Relaxed structures: monolayer antimonene on Ag(100)

The learned potential PET-MAD placed the sheet on the contact. DFT then relaxed the sheet and the contact's outer planes.

The sheet on a slab of the contact (Ag70Sb16), relaxed in r2SCAN+rVV10:
86
Lattice="4.0706 0 0 0 28.2021 0 0 0 26.6162" pbc="T T F"
Ag 0 0 7.049
Ag 2.035 2.014 7.049
Ag 0 4.029 7.049
Ag 2.035 6.043 7.049
Ag 0 8.058 7.049
Ag 2.035 10.072 7.049
Ag 0 12.087 7.049
Ag 2.035 14.101 7.049
Ag 0 16.116 7.049
Ag 2.035 18.13 7.049
Ag 0 20.144 7.049
Ag 2.035 22.159 7.049
Ag 0 24.173 7.049
Ag 2.035 26.188 7.049
Ag 2.035 0 9.081
Ag 0 2.014 9.081
Ag 2.035 4.029 9.081
Ag 0 6.043 9.081
Ag 2.035 8.058 9.081
Ag 0 10.072 9.081
Ag 2.035 12.087 9.081
Ag 0 14.101 9.081
Ag 2.035 16.116 9.081
Ag 0 18.13 9.081
Ag 2.035 20.144 9.081
Ag 0 22.159 9.081
Ag 2.035 24.173 9.081
Ag 0 26.188 9.081
Ag 0 0 11.155
Ag 2.035 2.014 11.155
Ag 0 4.029 11.155
Ag 2.035 6.043 11.155
Ag 0 8.058 11.155
Ag 2.035 10.072 11.155
Ag 0 12.087 11.155
Ag 2.035 14.101 11.155
Ag 0 16.116 11.155
Ag 2.035 18.13 11.155
Ag 0 20.144 11.155
Ag 2.035 22.159 11.155
Ag 0 24.173 11.155
Ag 2.035 26.188 11.155
Ag 2.035 0 13.236
Ag 0 2.014 13.236
Ag 2.035 4.029 13.236
Ag 0 6.043 13.236
Ag 2.035 8.058 13.236
Ag 0 10.072 13.236
Ag 2.035 12.087 13.236
Ag 0 14.101 13.236
Ag 2.035 16.116 13.236
Ag 0 18.13 13.236
Ag 2.035 20.144 13.236
Ag 0 22.159 13.236
Ag 2.035 24.173 13.236
Ag 0 26.188 13.236
Ag 4.055 0.004 15.324
Ag 2.038 2.013 15.276
Ag 0.014 4.031 15.309
Ag 2.039 6.045 15.288
Ag 4.054 8.055 15.284
Ag 2.018 10.074 15.315
Ag 0.008 12.083 15.277
Ag 2.051 14.106 15.325
Ag 4.069 16.113 15.276
Ag 2.021 18.13 15.305
Ag 4.066 20.146 15.29
Ag 2.052 22.157 15.287
Ag 0.017 24.176 15.313
Ag 2.029 26.185 15.276
Sb 0.957 1.664 17.877
Sb 3.062 5.203 17.859
Sb 0.988 8.75 17.874
Sb 3.025 12.27 17.896
Sb 1.004 15.768 17.898
Sb 2.979 19.297 17.853
Sb 0.985 22.86 17.868
Sb 3.008 26.365 17.915
Sb 2.995 2.859 19.509
Sb 1.017 6.387 19.502
Sb 3.036 9.913 19.529
Sb 3.038 16.966 19.525
Sb 0.952 20.491 19.486
Sb 3.007 24.004 19.538
Sb 0.98 13.43 19.55
Sb 0.983 27.541 19.554

The sheet on a slab of the contact (Ag84Sb16), relaxed in r2SCAN+rVV10:
100
Lattice="4.0706 0 0 0 28.2021 0 0 0 28.7161" pbc="T T F"
Ag 2.035 0 7.082
Ag 0 2.014 7.082
Ag 2.035 4.029 7.082
Ag 0 6.043 7.082
Ag 2.035 8.058 7.082
Ag 0 10.072 7.082
Ag 2.035 12.087 7.082
Ag 0 14.101 7.082
Ag 2.035 16.116 7.082
Ag 0 18.13 7.082
Ag 2.035 20.144 7.082
Ag 0 22.159 7.082
Ag 2.035 24.173 7.082
Ag 0 26.188 7.082
Ag 0 0 9.112
Ag 2.035 2.014 9.112
Ag 0 4.029 9.112
Ag 2.035 6.043 9.112
Ag 0 8.058 9.112
Ag 2.035 10.072 9.112
Ag 0 12.087 9.112
Ag 2.035 14.101 9.112
Ag 0 16.116 9.112
Ag 2.035 18.13 9.112
Ag 0 20.144 9.112
Ag 2.035 22.159 9.112
Ag 0 24.173 9.112
Ag 2.035 26.188 9.112
Ag 2.035 0 11.176
Ag 0 2.014 11.176
Ag 2.035 4.029 11.176
Ag 0 6.043 11.176
Ag 2.035 8.058 11.176
Ag 0 10.072 11.176
Ag 2.035 12.087 11.176
Ag 0 14.101 11.176
Ag 2.035 16.116 11.176
Ag 0 18.13 11.176
Ag 2.035 20.144 11.176
Ag 0 22.159 11.176
Ag 2.035 24.173 11.176
Ag 0 26.188 11.176
Ag 0 0 13.25
Ag 2.035 2.014 13.25
Ag 0 4.029 13.25
Ag 2.035 6.043 13.25
Ag 0 8.058 13.25
Ag 2.035 10.072 13.25
Ag 0 12.087 13.25
Ag 2.035 14.101 13.25
Ag 0 16.116 13.25
Ag 2.035 18.13 13.25
Ag 0 20.144 13.25
Ag 2.035 22.159 13.25
Ag 0 24.173 13.25
Ag 2.035 26.188 13.25
Ag 2.035 0 15.318
Ag 0 2.014 15.318
Ag 2.035 4.029 15.318
Ag 0 6.043 15.318
Ag 2.035 8.058 15.318
Ag 0 10.072 15.318
Ag 2.035 12.087 15.318
Ag 0 14.101 15.318
Ag 2.035 16.116 15.318
Ag 0 18.13 15.318
Ag 2.035 20.144 15.318
Ag 0 22.159 15.318
Ag 2.035 24.173 15.318
Ag 0 26.188 15.318
Ag 4.05 0.005 17.41
Ag 2.039 2.013 17.351
Ag 0.019 4.031 17.393
Ag 2.041 6.046 17.366
Ag 4.05 8.055 17.364
Ag 2.016 10.076 17.396
Ag 0.012 12.083 17.352
Ag 2.056 14.107 17.411
Ag 4.067 16.113 17.351
Ag 2.015 18.131 17.39
Ag 4.064 20.147 17.367
Ag 2.056 22.156 17.365
Ag 0.019 24.178 17.395
Ag 2.024 26.184 17.352
Sb 0.974 1.684 19.944
Sb 3.078 5.218 19.922
Sb 1.009 8.769 19.932
Sb 3 19.316 19.92
Sb 1.001 22.873 19.93
Sb 3.034 12.287 19.956
Sb 1.029 15.787 19.953
Sb 3.041 26.387 19.964
Sb 3.013 2.874 21.584
Sb 1.031 6.403 21.567
Sb 3.058 9.926 21.593
Sb 0.989 13.445 21.613
Sb 3.061 16.978 21.591
Sb 0.976 20.505 21.561
Sb 3.022 24.022 21.596
Sb 1.015 27.551 21.616
